Relaxed structures: I4/mmm Ba2ZrS4(001) on Fm-3m KI(100)

1 cell of Ba2ZrS4(001) on 1 of KI(100), with [100] along [011]; the film is strained by +0.0% and +0.0% in the plane and +0.2% along its normal. The learned potential PET-MAD placed the film on the substrate, for up to three pairs of terminations. DFT then relaxed up to 6 Å on each side of the interface, with the rest of the substrate held and the rest of the film rigid, and the same atoms of each slab alone.

The interface (6 Ba, 6 I, 6 K, 12 S and 3 Zr atoms), relaxed in r2SCAN+rVV10:
33
Lattice="4.9589 0 0 0 4.9589 0 0 0 56" pbc="T T F"
I 0.001 0.001 7.211
K 2.482 2.482 7.246
K 0.012 0.009 10.717
I 2.476 2.48 10.734
I 0 0 14.231
K 2.479 2.479 14.231
K 0 0 17.737
I 2.479 2.479 17.737
K 2.457 2.489 21.223
I 4.936 0.009 21.252
I 2.452 2.477 24.721
K 4.932 4.956 24.786
S 4.925 4.951 27.868
Ba 2.451 2.479 28.253
S 4.928 2.475 30.448
S 2.447 4.955 30.448
Zr 4.927 4.954 30.424
Ba 2.447 2.474 32.687
S 4.925 4.953 33.027
S 2.446 2.474 35.759
Ba 4.927 4.953 36.1
Zr 2.445 2.474 38.341
S 4.924 2.475 38.342
S 2.452 4.953 38.34
Ba 4.927 4.953 40.583
S 2.446 2.474 40.923
S 4.925 4.953 43.655
Ba 2.447 2.474 43.995
S 4.932 2.471 46.233
S 2.447 4.951 46.233
Zr 4.93 4.952 46.269
Ba 2.455 2.473 48.37
S 4.919 4.947 48.805

The strained slab of I4/mmm Ba2ZrS4(001) alone (6 Ba, 12 S and 3 Zr atoms), relaxed in r2SCAN+rVV10:
21
Lattice="4.9589 0 0 0 4.9589 0 0 0 34.56" pbc="T T F"
S 4.921 4.949 6.815
Ba 2.447 2.473 7.25
S 4.93 2.472 9.389
S 2.443 4.953 9.389
Zr 4.922 4.951 9.357
Ba 2.445 2.475 11.626
S 4.922 4.954 11.966
S 2.443 2.475 14.698
Ba 4.924 4.955 15.039
Zr 2.443 2.475 17.28
S 4.922 2.476 17.281
S 2.45 4.954 17.28
Ba 4.924 4.955 19.522
S 2.443 2.475 19.862
S 4.923 4.954 22.594
Ba 2.445 2.475 22.935
S 4.93 2.472 25.172
S 2.445 4.952 25.172
Zr 4.928 4.953 25.208
Ba 2.452 2.474 27.309
S 4.916 4.948 27.745
